Relaxed point defects in Sc3RhO6 (R-3)

Each is one defect in a periodic cell, named by the atoms that it adds and removes. Nearby atoms may have rearranged, and its site needn't be the most stable one. Unless it was free, the lattice is the bulk crystal's, which may come from another functional.

O in place of one Sc atom (O49Rh8Sc23, charge -1, atomic moments summing to 1.9 μB), loosely relaxed in r2SCAN:
80
Lattice="0 0 -10.3168 -8.832 5.0992 -3.4389 8.832 5.0992 -3.4389" pbc="T T T"
O 0.577 8.769 -15.861
Sc -1.367 8.463 -15.046
O 2.642 7.799 -14.456
O -5.157 4.185 -13.039
O -1.013 8.728 -13.022
O 7.203 5.1 -12.659
O 0.593 3.646 -12.51
O -1.539 5.329 -12.506
Sc 5.216 5.452 -12.503
O 0.952 6.3 -12.476
Sc -3.616 5.59 -12.398
Sc 2.301 7.948 -12.431
Rh 0.034 10.16 -11.979
Sc -1.353 3.417 -11.686
Sc 2.157 4.75 -11.671
O 3.478 6.37 -11.656
Sc -6.665 4.776 -11.613
O -5.37 6.425 -11.603
Sc -0.771 7.117 -11.634
O -2.861 7.411 -11.607
O 2.618 2.728 -11.015
O -3.355 3.961 -11.007
O 5.466 3.961 -10.981
O 0.821 8.499 -10.994
Rh -0.015 0.039 -10.263
Rh -4.403 7.629 -10.309
Rh 4.376 7.617 -10.319
O -0.947 4.093 -9.863
O 1.805 4.973 -9.664
O -7.039 4.903 -9.593
O -0.714 6.806 -9.591
O 1.044 1.152 -9.113
Sc 2.184 2.864 -8.983
Sc 5.789 4.238 -8.967
O -3.787 6.203 -8.984
O 4.991 6.185 -9.004
Sc 0.831 8.179 -8.98
Sc -2.87 4.221 -8.938
O 2.899 7.866 -8.941
Rh 0.055 5.166 -8.62
O -3.076 2.199 -8.256
O 3.845 3.946 -8.207
O -4.97 3.965 -8.188
Sc -5.74 5.908 -8.194
Sc 3.057 5.904 -8.2
Sc -2.246 7.354 -8.184
O -0.919 9.021 -8.166
O -1.796 2.761 -7.911
O 0.908 3.712 -7.571
O -1.686 5.412 -7.557
O 1.062 6.593 -7.562
O 7.059 5.222 -7.545
O -5.447 6.168 -6.16
O 3.371 6.169 -6.19
O -2.658 7.458 -6.161
O -0.665 1.528 -5.992
Sc 0.755 3.008 -5.68
O 2.875 2.719 -5.582
O -3.486 3.772 -5.596
O 5.37 3.776 -5.569
Sc -2.162 5.416 -5.568
Sc 6.654 5.451 -5.548
Sc 1.378 6.799 -5.543
Rh 4.421 7.636 -5.171
Rh -4.423 7.62 -5.139
Sc -2.23 2.203 -4.831
O -0.942 3.877 -4.804
Sc 3.587 4.552 -4.803
O 1.526 4.864 -4.781
O -0.576 6.525 -4.776
Sc -5.196 4.587 -4.735
O -7.311 4.903 -4.697
O 5.115 5.993 -4.167
O 1.097 1.39 -4.105
O -3.667 6.006 -4.111
Rh 0.003 5.086 -3.483
O -2.632 2.363 -2.784
O 3.66 4.113 -2.779
Sc 1.373 1.712 -2.118
O -0.583 1.45 -1.285

O in place of one Sc atom (O49Rh8Sc23, charge -3), loosely relaxed in r2SCAN:
80
Lattice="0 0 -10.3168 -8.832 5.0992 -3.4389 8.832 5.0992 -3.4389" pbc="T T T"
O 0.564 8.766 -15.89
Sc -1.394 8.505 -15.109
O 2.62 7.829 -14.465
O -5.196 4.201 -13.067
O 3.707 4.177 -13.08
O -1.038 8.667 -13.048
O 7.203 5.12 -12.667
O 0.576 3.667 -12.483
O -1.569 5.299 -12.497
O 0.929 6.304 -12.506
Sc -3.647 5.597 -12.418
Sc 5.31 5.671 -12.429
Sc 2.267 7.97 -12.445
Rh -0.031 10.119 -11.99
Sc -6.729 4.831 -11.658
Sc 2.179 4.775 -11.698
O 3.436 6.426 -11.654
Sc -0.803 7.096 -11.656
Sc -1.352 3.399 -11.618
O -5.375 6.439 -11.593
O -2.894 7.418 -11.646
O 2.629 2.769 -11.066
O -3.395 3.991 -11.02
O 5.455 4.011 -11.013
O 0.81 8.481 -11.002
Rh -4.411 7.648 -10.318
Rh 4.365 7.639 -10.328
O -1.009 3.902 -9.764
O 1.767 5.012 -9.726
O -7.089 4.901 -9.614
O -0.814 6.756 -9.646
O 1.124 1.176 -9.222
Sc 2.158 2.862 -9.009
Sc -2.919 4.193 -8.967
Sc 5.786 4.269 -9.005
O -3.838 6.199 -8.997
O 4.923 6.202 -8.979
Sc 0.792 8.16 -8.99
O 2.875 7.829 -8.928
Rh 0.047 5.176 -8.617
O 3.881 3.937 -8.27
O -2.993 2.352 -8.231
O -5.023 3.99 -8.183
Sc 2.964 5.841 -8.18
Sc -5.797 5.921 -8.226
Sc -2.27 7.31 -8.207
O -0.973 8.962 -8.221
O -1.738 5.305 -7.554
O 1.235 3.951 -7.512
O 7.006 5.211 -7.522
O 1.016 6.645 -7.549
O -0.292 2.108 -7.013
O -5.458 6.205 -6.205
O 3.359 6.176 -6.182
O -2.645 7.428 -6.181
O -1.06 1.26 -6.111
Sc 0.822 3.125 -5.693
O -3.501 3.779 -5.585
Sc -2.168 5.411 -5.563
O 2.905 2.757 -5.543
O 5.351 3.772 -5.544
Sc 6.652 5.424 -5.515
Sc 1.367 6.825 -5.545
Rh 4.391 7.66 -5.174
Sc -2.343 2.23 -4.752
O -0.964 3.829 -4.802
Sc -5.244 4.588 -4.773
Sc 3.615 4.595 -4.756
O -7.3 4.901 -4.83
O -0.588 6.514 -4.791
O 1.55 4.921 -4.714
O 1.014 1.453 -4.176
O 5.126 6.05 -4.157
O -3.694 6.009 -4.132
Rh -0.024 5.077 -3.477
Rh 8.828 5.099 -3.482
O -2.666 2.375 -2.756
Sc 1.36 1.724 -2.155
Rh 4.415 2.556 -1.73
O -0.577 1.433 -1.363

O in place of one Sc atom (O49Rh8Sc23, charge -5), loosely relaxed in r2SCAN:
80
Lattice="0 0 -10.3168 -8.832 5.0992 -3.4389 8.832 5.0992 -3.4389" pbc="T T T"
O 0.558 8.726 -15.905
Sc -1.411 8.417 -15.117
O 2.609 7.772 -14.468
Rh 0.017 5.084 -13.708
O -1.011 8.678 -13.078
O -5.202 4.181 -13.048
O 7.189 5.047 -12.66
Sc 5.275 5.551 -12.495
O 1.003 6.339 -12.47
O 0.577 3.666 -12.404
O -1.511 5.319 -12.404
Sc -3.609 5.562 -12.385
Sc 2.354 7.963 -12.427
Rh 0.053 10.109 -11.982
Sc 2.193 4.745 -11.696
Sc -6.719 4.782 -11.653
Sc -0.741 7.136 -11.668
Sc -1.413 3.385 -11.632
O -5.363 6.398 -11.619
O 3.467 6.363 -11.649
O -2.865 7.411 -11.639
O 2.619 2.71 -11.045
O -3.376 3.94 -11.042
O 5.459 3.956 -11.005
O 0.895 8.448 -10.988
Rh -4.422 7.622 -10.336
Rh 4.375 7.601 -10.329
O -0.961 3.882 -9.752
O 1.845 4.978 -9.732
O -0.767 6.844 -9.675
O -7.007 4.877 -9.615
O 1.05 1.159 -9.085
Sc 2.179 2.826 -9.016
Sc 5.81 4.227 -9.007
O -3.818 6.217 -8.966
O 4.964 6.151 -9.021
Sc 0.804 8.186 -8.99
O 2.889 7.834 -8.944
Rh 0.098 5.239 -8.68
Sc -2.59 4.06 -8.584
O -3.041 2.177 -8.29
O 3.876 3.915 -8.282
O -0.975 9.029 -8.256
Sc -5.759 5.926 -8.232
Sc 3.02 5.861 -8.214
Sc -2.305 7.42 -8.241
O -4.961 3.986 -8.139
O 1.123 3.857 -7.607
O 7.057 5.197 -7.588
O -1.556 5.677 -7.618
O 1.078 6.648 -7.579
O -1.48 3.528 -6.728
O 3.332 6.123 -6.197
O -5.464 6.198 -6.194
O -2.688 7.397 -6.191
O -0.663 1.387 -6.099
Sc 0.476 3.078 -5.877
Sc -2.039 5.21 -5.67
O 2.829 2.722 -5.635
O 5.303 3.829 -5.634
Sc 6.618 5.483 -5.612
O -3.614 3.782 -5.542
Sc 1.357 6.777 -5.55
Rh -4.413 7.602 -5.153
Rh 4.4 7.625 -5.194
Sc -2.217 2.226 -5.036
Sc 3.526 4.521 -4.814
O 1.472 4.836 -4.771
O -7.302 4.918 -4.788
O -0.578 6.459 -4.781
Sc -5.232 4.629 -4.734
O -0.963 3.78 -4.456
O 5.096 5.993 -4.19
O 1.067 1.393 -4.126
O -3.667 5.987 -4.097
Rh 8.812 5.099 -3.46
O -2.686 2.346 -2.824
O 3.669 4.103 -2.801
Sc 1.337 1.713 -2.161
O -0.614 1.432 -1.341

O in place of one Sc atom (O49Rh8Sc23, charge -2, atomic moments summing to 0.9 μB), loosely relaxed in r2SCAN:
80
Lattice="0 0 -10.3168 -8.832 5.0992 -3.4389 8.832 5.0992 -3.4389" pbc="T T T"
O 0.562 8.783 -15.875
Sc -1.396 8.481 -15.09
O 2.62 7.833 -14.466
O -5.202 4.205 -13.062
O 3.699 4.176 -13.08
O -1.041 8.664 -13.044
O 7.216 5.114 -12.688
O 0.572 3.662 -12.491
O -1.569 5.299 -12.506
O 0.927 6.298 -12.51
Sc -3.649 5.601 -12.42
Sc 5.29 5.674 -12.433
Sc 2.267 7.962 -12.44
Rh -0.03 10.115 -11.993
Sc 2.172 4.773 -11.697
O 3.438 6.422 -11.653
Sc -0.806 7.09 -11.656
Sc -1.358 3.411 -11.615
Sc -6.71 4.811 -11.626
O -5.395 6.443 -11.599
O -2.898 7.416 -11.644
O 2.617 2.753 -11.057
O -3.395 3.995 -11.018
O 5.463 4.016 -11.02
O 0.802 8.484 -11.005
Rh -0.011 0.029 -10.32
Rh -4.414 7.648 -10.319
Rh 4.374 7.639 -10.332
O -1.003 3.91 -9.759
O 1.773 5.015 -9.718
O -7.085 4.892 -9.605
O -0.805 6.772 -9.636
O 1.072 1.171 -9.22
Sc 2.169 2.893 -9.009
Sc -2.922 4.192 -8.963
Sc 5.78 4.263 -9.004
O -3.832 6.204 -8.995
O 4.934 6.204 -8.987
Sc 0.799 8.153 -9
O 2.876 7.847 -8.941
Rh 0.045 5.18 -8.617
O 3.87 3.944 -8.262
O -2.98 2.339 -8.229
O -5.016 3.987 -8.187
Sc -5.79 5.918 -8.222
Sc 2.981 5.868 -8.188
Sc -2.266 7.312 -8.202
O -0.944 8.991 -8.19
O -1.736 5.308 -7.556
O 1.023 6.645 -7.553
O 1.179 3.921 -7.531
O 7.01 5.223 -7.534
O -0.235 2.039 -7.051
O -5.473 6.202 -6.194
O 3.363 6.18 -6.185
O -2.651 7.436 -6.178
O -1.025 1.256 -6.128
Sc 0.83 3.12 -5.691
O -3.503 3.779 -5.581
O 5.363 3.773 -5.552
Sc -2.169 5.408 -5.566
O 2.903 2.757 -5.543
Sc 6.645 5.433 -5.531
Sc 1.37 6.823 -5.548
Sc -2.339 2.229 -4.753
O -0.958 3.82 -4.82
Sc -5.241 4.593 -4.769
Sc 3.618 4.594 -4.759
O -7.33 4.904 -4.791
O -0.586 6.515 -4.795
O 1.547 4.914 -4.731
O 1.011 1.444 -4.182
O 5.126 6.048 -4.159
O -3.695 6.011 -4.134
Rh -0.024 5.073 -3.486
O -2.664 2.375 -2.758
Sc 1.35 1.73 -2.17
Rh -4.439 2.563 -1.735
Rh 4.409 2.555 -1.727
O -0.584 1.437 -1.34

O in place of one Sc atom (O49Rh8Sc23, charge -4, atomic moments summing to 1 μB), loosely relaxed in r2SCAN:
80
Lattice="0 0 -10.3168 -8.832 5.0992 -3.4389 8.832 5.0992 -3.4389" pbc="T T T"
O 0.557 8.736 -15.895
Sc -1.408 8.395 -15.101
O 2.614 7.774 -14.468
Rh 0.017 5.084 -13.71
O -1.004 8.693 -13.076
O -5.199 4.176 -13.049
O 7.212 5.054 -12.666
Sc 5.257 5.552 -12.501
O 1 6.341 -12.47
O 0.575 3.663 -12.411
O -1.513 5.321 -12.41
Sc -3.61 5.564 -12.388
Sc 2.357 7.956 -12.427
Rh 0.054 10.112 -11.99
Sc 2.188 4.746 -11.696
Sc -0.753 7.13 -11.665
Sc -1.418 3.394 -11.626
Sc -6.693 4.762 -11.638
O -5.375 6.399 -11.621
O 3.47 6.362 -11.65
O -2.868 7.414 -11.643
O 2.618 2.705 -11.042
O -3.378 3.939 -11.041
O 5.471 3.957 -11.015
O 0.88 8.47 -11
Rh -0.03 0.017 -10.306
Rh -4.426 7.623 -10.338
Rh 4.38 7.601 -10.331
O -0.965 3.884 -9.749
O 1.842 4.983 -9.731
O -0.762 6.854 -9.671
O -7.013 4.877 -9.612
O 1.04 1.141 -9.109
Sc 2.189 2.845 -9.019
Sc 5.801 4.229 -9.009
O -3.817 6.223 -8.971
O 4.965 6.154 -9.02
O 2.883 7.845 -8.96
Sc 0.809 8.175 -9.001
Rh 0.094 5.24 -8.683
Sc -2.603 4.059 -8.591
O -3.031 2.163 -8.28
O 3.871 3.919 -8.282
Sc -5.75 5.924 -8.23
Sc 3.022 5.871 -8.215
Sc -2.303 7.414 -8.242
O -0.957 9.043 -8.225
O -4.949 3.982 -8.149
O 1.11 3.849 -7.62
O 7.068 5.201 -7.598
O -1.567 5.665 -7.621
O 1.076 6.648 -7.579
O -1.471 3.517 -6.714
O 3.335 6.124 -6.197
O -5.477 6.194 -6.185
O -2.685 7.414 -6.191
O -0.649 1.374 -6.106
Sc 0.484 3.091 -5.883
Sc -2.042 5.209 -5.669
O 2.826 2.718 -5.635
O 5.314 3.828 -5.643
Sc 6.614 5.488 -5.623
Sc 1.365 6.772 -5.554
O -3.616 3.78 -5.54
Rh -4.415 7.602 -5.155
Rh 4.404 7.623 -5.195
Sc -2.222 2.232 -5.03
Sc 3.529 4.516 -4.818
O 1.472 4.836 -4.775
O -7.334 4.916 -4.755
O -0.576 6.458 -4.778
Sc -5.232 4.627 -4.732
O -0.952 3.775 -4.452
O 5.103 5.989 -4.191
O 1.062 1.367 -4.123
O -3.668 5.987 -4.103
O -2.681 2.342 -2.825
O 3.667 4.102 -2.8
Sc 1.333 1.721 -2.166
O -0.616 1.434 -1.321

O in place of one Rh atom (O49Rh7Sc24, charge -1), loosely relaxed in r2SCAN:
80
Lattice="0 0 -10.3168 -8.832 5.0992 -3.4389 8.832 5.0992 -3.4389" pbc="T T T"
O -0.518 9.484 -16.597
O 0.48 8.877 -15.681
Sc -1.519 8.345 -14.986
O 2.53 7.874 -14.51
O -5.16 4.199 -13.056
O 3.659 4.173 -13.069
O -1.065 8.73 -13.041
O -1.52 5.325 -12.456
O 0.959 6.325 -12.461
Sc 2.239 8.003 -12.465
O 0.588 3.681 -12.447
Sc -3.59 5.596 -12.447
Sc 5.167 5.599 -12.445
O 7.443 5.246 -12.324
Rh -4.449 2.57 -12.036
Sc -1.357 3.36 -11.656
Sc 2.153 4.747 -11.651
Sc -6.66 4.921 -11.666
O 3.47 6.426 -11.681
O -5.298 6.459 -11.662
Sc -0.78 7.131 -11.619
O -2.876 7.44 -11.611
O 2.62 2.715 -11.008
O -3.374 4.005 -11.014
O 5.424 4.026 -10.991
O 0.762 8.575 -11.042
Rh 4.452 7.62 -10.363
O -0.734 6.649 -9.665
O -1.001 3.671 -9.623
O 1.803 4.949 -9.625
O -7.023 4.964 -9.618
O 2.925 7.843 -9.061
Sc 2.273 2.902 -8.981
Sc -3.029 4.245 -9.004
O -3.838 6.197 -9.02
O 4.999 6.216 -9.013
Sc 0.79 8.262 -8.984
O 1.025 1.312 -8.927
Sc 5.786 4.275 -8.947
Rh 0.022 5.12 -8.589
O -1.018 8.922 -8.48
O -2.82 2.264 -8.254
Sc -2.235 7.341 -8.264
Sc -0.661 2.093 -8.225
O -4.975 3.96 -8.223
O 3.85 4.016 -8.153
Sc -5.772 5.941 -8.165
Sc 3.038 5.964 -8.216
O -1.771 5.261 -7.595
O 7.053 5.301 -7.585
O 1.027 6.635 -7.566
O 0.781 3.536 -7.515
Rh 4.419 2.557 -6.864
O -0.725 1.651 -6.189
O -5.419 6.193 -6.176
O 3.347 6.208 -6.185
O -2.671 7.463 -6.214
O -3.454 3.75 -5.609
Sc -2.183 5.393 -5.602
Sc 1.363 6.778 -5.559
O 2.882 2.751 -5.543
Sc 0.8 3.036 -5.514
O 5.314 3.784 -5.543
Sc 6.732 5.43 -5.526
Rh 0.007 0.012 -5.161
Sc -2.254 2.221 -4.758
Sc -5.238 4.577 -4.782
Sc 3.62 4.6 -4.771
O -7.23 4.832 -4.758
O 1.527 4.897 -4.767
O -0.6 6.509 -4.79
O -0.957 3.878 -4.745
O 1.037 1.432 -4.091
O -3.64 6.028 -4.148
O 5.148 6.025 -4.118
Rh 0.001 5.099 -3.446
O -2.705 2.422 -2.767
Sc 1.263 1.599 -1.982
Rh 4.398 2.546 -1.721
O -0.644 1.49 -1.327

O in place of one Rh atom (O49Rh7Sc24, charge -3), loosely relaxed in r2SCAN:
80
Lattice="0 0 -10.3168 -8.832 5.0992 -3.4389 8.832 5.0992 -3.4389" pbc="T T T"
O 0.561 8.756 -15.918
Rh -4.392 7.652 -15.429
Rh 4.361 7.668 -15.434
Sc -1.373 8.473 -15.055
O 2.547 7.817 -14.435
O -1.139 8.539 -13.11
O -5.191 4.207 -13.019
O 3.657 4.157 -13.046
O 7.284 5.309 -12.472
O 0.97 6.294 -12.476
O -1.53 5.315 -12.41
Sc -3.611 5.629 -12.39
Sc 5.205 5.607 -12.43
Sc 2.238 7.974 -12.359
O 0.556 3.688 -12.348
O -5.37 6.461 -11.659
Sc -1.398 3.395 -11.635
Sc 2.161 4.778 -11.628
Sc -6.763 4.85 -11.636
O 3.453 6.43 -11.62
Sc -0.743 7.181 -11.646
O -2.881 7.421 -11.567
O 2.663 2.761 -10.996
O -3.421 4.031 -10.983
O 5.448 4.056 -11.023
O 0.846 8.372 -10.953
Rh 4.407 7.646 -10.306
O -1.087 3.66 -9.617
O 1.775 4.947 -9.614
O -6.657 4.959 -9.573
O -0.796 6.702 -9.583
O 0.946 1.289 -9.205
Sc 2.252 2.888 -8.977
Sc 5.882 4.236 -8.963
Sc -3.089 4.281 -8.971
O 4.946 6.187 -9.043
Sc 0.793 8.121 -9.005
O -3.844 6.233 -8.948
O 2.91 7.836 -8.936
Rh -0.015 5.082 -8.583
O -2.954 2.342 -8.272
Sc -0.818 2.043 -8.224
O 3.854 3.975 -8.178
Sc 3.059 5.902 -8.18
Sc -2.253 7.31 -8.173
O -0.981 8.951 -8.214
O -4.999 4.021 -8.126
Sc -5.776 6.039 -8.04
O 0.767 3.451 -7.605
O 1.038 6.526 -7.561
O -1.793 5.237 -7.541
O 6.824 5.281 -7.496
Rh 4.404 2.547 -6.848
O 1.013 0.659 -6.604
O -1.048 1.894 -6.29
O 3.359 6.187 -6.156
O -2.63 7.435 -6.152
O -5.399 6.152 -6.05
Sc 0.701 2.822 -5.574
O 2.878 2.766 -5.571
Sc 6.605 5.42 -5.558
O 5.319 3.737 -5.48
O -3.495 3.754 -5.526
Sc -2.153 5.362 -5.514
Sc 1.345 6.784 -5.533
O 1.485 4.829 -4.775
O -7.317 4.855 -4.771
O -0.575 6.484 -4.772
Sc -2.297 2.14 -4.746
O -0.966 3.83 -4.675
Sc -5.224 4.556 -4.707
Sc 3.544 4.563 -4.748
O -3.64 6.016 -4.089
O 5.09 6.02 -4.123
O 1.179 1.62 -3.988
Rh 8.799 5.083 -3.489
Rh -0.007 5.065 -3.426
O -2.688 2.428 -2.68
Sc 1.354 1.723 -2.052
O -0.625 1.428 -1.335

O in place of one Rh atom (O49Rh7Sc24, charge -5), loosely relaxed in r2SCAN:
80
Lattice="0 0 -10.3168 -8.832 5.0992 -3.4389 8.832 5.0992 -3.4389" pbc="T T T"
O 0.573 8.642 -15.804
Rh 4.316 7.631 -15.435
Sc -1.29 8.446 -15.076
O 2.568 7.731 -14.377
Rh 0.031 5.026 -13.689
O -5.211 4.171 -13.065
O 3.698 4.113 -13.043
O -1.015 8.645 -13.027
O -1.513 5.268 -12.396
Sc -3.604 5.527 -12.412
Sc 5.3 5.621 -12.414
O 0.983 6.277 -12.386
Sc 2.27 7.956 -12.397
O 0.694 3.695 -12.303
Rh 0.019 10.162 -12.057
O 7.197 5.204 -11.953
Sc -1.318 3.204 -11.685
Sc -6.79 4.753 -11.737
Sc 2.265 4.729 -11.584
O -5.296 6.406 -11.621
O 3.513 6.422 -11.61
Sc -0.768 7.095 -11.599
O -2.856 7.382 -11.645
O 2.659 2.666 -10.99
O -3.428 3.977 -10.994
O 0.78 8.544 -10.974
O 5.286 3.938 -10.928
O -1.494 1.584 -10.534
Rh -4.359 7.645 -10.319
O -7.015 4.877 -9.661
O -0.987 3.842 -9.635
O 1.84 4.945 -9.591
O -0.736 6.764 -9.592
O 1.056 1.249 -8.97
Sc 2.282 2.832 -8.963
Sc 5.799 4.226 -8.987
Sc -2.964 4.264 -9.023
O -3.763 6.209 -9.027
O 5.043 6.22 -8.958
O 2.921 7.848 -8.979
Sc 0.774 8.304 -8.871
Sc -0.801 1.912 -8.602
Rh 0.043 5.165 -8.576
Sc -5.715 5.907 -8.286
O -2.876 2.396 -8.204
O -4.959 3.962 -8.194
O 3.862 3.99 -8.155
Sc 3.066 5.957 -8.178
Sc -2.209 7.385 -8.175
O -0.969 8.965 -8.131
O 0.773 3.521 -7.604
O 7.041 5.129 -7.592
O -1.742 5.304 -7.544
O 1.083 6.633 -7.54
Rh -4.364 2.545 -6.852
O -5.346 6.152 -6.281
O -0.703 1.607 -6.195
O 3.32 6.153 -6.159
O -2.612 7.449 -6.139
O 2.91 2.745 -5.634
Sc 0.783 2.994 -5.648
O -3.411 3.719 -5.522
O 5.365 3.779 -5.515
Sc -2.156 5.364 -5.542
Sc 1.337 6.779 -5.498
Sc 6.817 5.499 -5.274
Rh -4.412 7.597 -5.143
Sc -5.222 4.588 -4.789
Sc 3.607 4.554 -4.751
O -7.219 4.944 -4.844
O -0.909 3.825 -4.713
O 1.529 4.802 -4.717
O -0.589 6.406 -4.711
Sc -2.119 2.086 -4.606
O 1.211 1.407 -4.293
O -3.654 5.965 -4.117
O 4.932 5.979 -4.096
O -2.852 2.398 -2.728
O -0.576 1.617 -2.547
Sc 1.369 1.658 -2.227

Sc in place of one O atom (O47Rh8Sc25, charge +1), loosely relaxed in r2SCAN:
80
Lattice="0 0 -10.3168 -8.832 5.0992 -3.4389 8.832 5.0992 -3.4389" pbc="T T T"
O 0.567 8.716 -15.966
Rh -4.305 7.678 -15.432
Sc -1.286 8.555 -15.167
O 2.315 7.837 -14.289
Rh -0.009 5.082 -13.672
O -5.26 4.252 -13.094
O -1.02 8.707 -13.108
O 3.632 4.154 -12.947
O 7.302 5.382 -12.542
O -1.556 5.274 -12.393
Sc -3.678 5.575 -12.404
Sc 5.234 5.682 -12.439
Sc 2.183 7.997 -12.358
O 0.61 3.638 -12.32
O 0.892 6.306 -12.302
Rh -0.024 10.179 -12.158
Rh -4.429 2.633 -12.058
Sc -6.763 4.714 -11.66
Sc -1.417 3.38 -11.618
O -5.389 6.398 -11.562
O 3.456 6.457 -11.571
Sc -0.863 7.135 -11.602
O -2.932 7.416 -11.619
Sc 2.155 4.86 -11.518
O 5.511 4.081 -11.057
O -3.363 4.03 -10.981
O 2.828 2.806 -10.865
O 0.626 8.661 -10.919
O -1.045 3.658 -9.603
O -7.052 5.004 -9.589
O -0.738 6.733 -9.572
O 1.775 4.937 -9.54
O 0.973 1.265 -9.064
Sc 5.736 4.192 -9.068
Sc -3.046 4.273 -8.965
O -3.834 6.228 -8.973
Sc 2.269 2.859 -8.894
O 5.02 6.23 -8.879
O 2.872 7.865 -8.947
Sc 0.81 8.037 -8.874
Rh -0.015 5.098 -8.549
Sc -0.784 2.048 -8.289
O -0.925 9.08 -8.337
Sc -5.745 5.91 -8.202
Sc 3.03 5.929 -8.162
Sc -2.269 7.408 -8.214
O -2.882 2.36 -8.13
O -5.003 3.972 -8.141
O 3.854 4.004 -8.133
O 6.995 5.067 -7.652
O -1.799 5.306 -7.565
O 0.742 3.48 -7.539
O 1.054 6.512 -7.494
Rh 4.384 2.541 -6.836
Rh -4.409 2.553 -6.816
O -0.732 1.635 -6.232
O 3.475 6.088 -6.153
O -5.288 6.227 -6.197
O -2.572 7.523 -6.197
Sc 5.593 5.741 -6.039
Sc 0.801 3.064 -5.558
O 2.849 2.739 -5.509
O -3.43 3.773 -5.528
O 5.248 3.783 -5.487
Sc -2.138 5.469 -5.548
Sc 1.326 6.827 -5.437
O -7.355 5.058 -5.014
Sc -2.138 2.266 -4.852
O -0.919 3.916 -4.757
Sc -5.176 4.589 -4.769
O 1.505 4.858 -4.682
O -0.593 6.524 -4.664
Sc 3.496 4.513 -4.585
O -3.62 6.018 -4.118
O 5.03 6.075 -4.101
O 0.999 1.413 -4.049
Sc -0.368 0.353 -2.768
O -1.63 1.972 -2.8
Sc 1.782 1.948 -2.036
Rh -0.042 0.277 -0.221

Sc in place of one O atom (O47Rh8Sc25, charge +3), loosely relaxed in r2SCAN:
80
Lattice="0 0 -10.3168 -8.832 5.0992 -3.4389 8.832 5.0992 -3.4389" pbc="T T T"
Rh 0.018 10.148 -17.053
O 0.586 8.796 -15.626
Sc -1.618 8.232 -15.134
O 5.171 6.03 -14.363
O 2.702 7.821 -14.414
O -1.021 8.832 -13.083
O 3.624 4.206 -13.011
O -1.52 5.397 -12.527
Sc -3.541 5.72 -12.508
O 0.932 6.309 -12.523
O 0.568 3.679 -12.447
Sc 2.251 7.962 -12.372
Sc 5.156 5.611 -12.349
O 7.334 5.258 -12.235
Rh -4.382 2.538 -12.014
Rh 4.337 2.548 -12.028
Sc -1.396 3.512 -11.767
Sc -6.311 4.682 -11.684
O -5.3 6.456 -11.651
Sc 2.121 4.788 -11.602
O 3.45 6.437 -11.596
Sc -0.732 7.174 -11.596
O -2.823 7.484 -11.603
O -0.629 1.545 -11.274
O -3.441 4.099 -11.074
O 5.406 3.954 -10.975
O 2.583 2.724 -10.941
O 0.835 8.424 -10.943
O -1.12 3.985 -9.813
O 1.775 4.935 -9.559
O -7.106 4.983 -9.634
O -0.736 6.781 -9.575
O 5.035 6.233 -9.052
Sc -3.16 4.359 -9.049
O -3.893 6.272 -8.993
O 2.92 7.873 -9.006
Sc 0.815 8.156 -8.955
Sc -0.873 2.302 -8.86
Sc 2.28 2.913 -8.926
Sc 5.769 4.284 -8.95
O 0.973 1.148 -8.842
Rh -0.025 5.163 -8.574
O -2.811 2.407 -8.248
O -5.031 4.033 -8.178
O 3.84 4.02 -8.18
Sc -5.818 5.993 -8.171
Sc 3.066 5.977 -8.177
Sc -2.274 7.348 -8.238
O -0.951 9.005 -8.09
O 0.522 3.349 -7.62
O -1.834 5.302 -7.638
O 6.993 5.336 -7.473
O 1.067 6.564 -7.51
Sc -0.005 0.083 -7.286
Rh -4.396 2.576 -6.893
Rh 4.443 2.594 -6.879
O -5.544 6.211 -6.161
O -2.767 7.431 -6.247
O 3.4 6.186 -6.143
O 2.886 2.79 -5.611
Sc 0.849 3.128 -5.554
O -3.477 3.758 -5.565
O 5.373 3.822 -5.558
Sc -2.179 5.332 -5.647
Sc 1.39 6.802 -5.504
Sc 6.677 5.449 -5.425
Rh -0.069 0.189 -4.977
O -0.964 3.793 -4.827
Sc -5.213 4.605 -4.804
O 1.546 4.884 -4.764
O -0.614 6.469 -4.828
Sc -2.304 2.214 -4.663
Sc 3.639 4.601 -4.724
O -7.326 4.9 -4.655
O -3.654 6.042 -4.199
O 1.014 1.618 -4.077
Rh -0.005 5.075 -3.49
O -5.045 4.137 -2.819
O -2.615 2.383 -2.701
Sc 1.337 1.731 -2.024
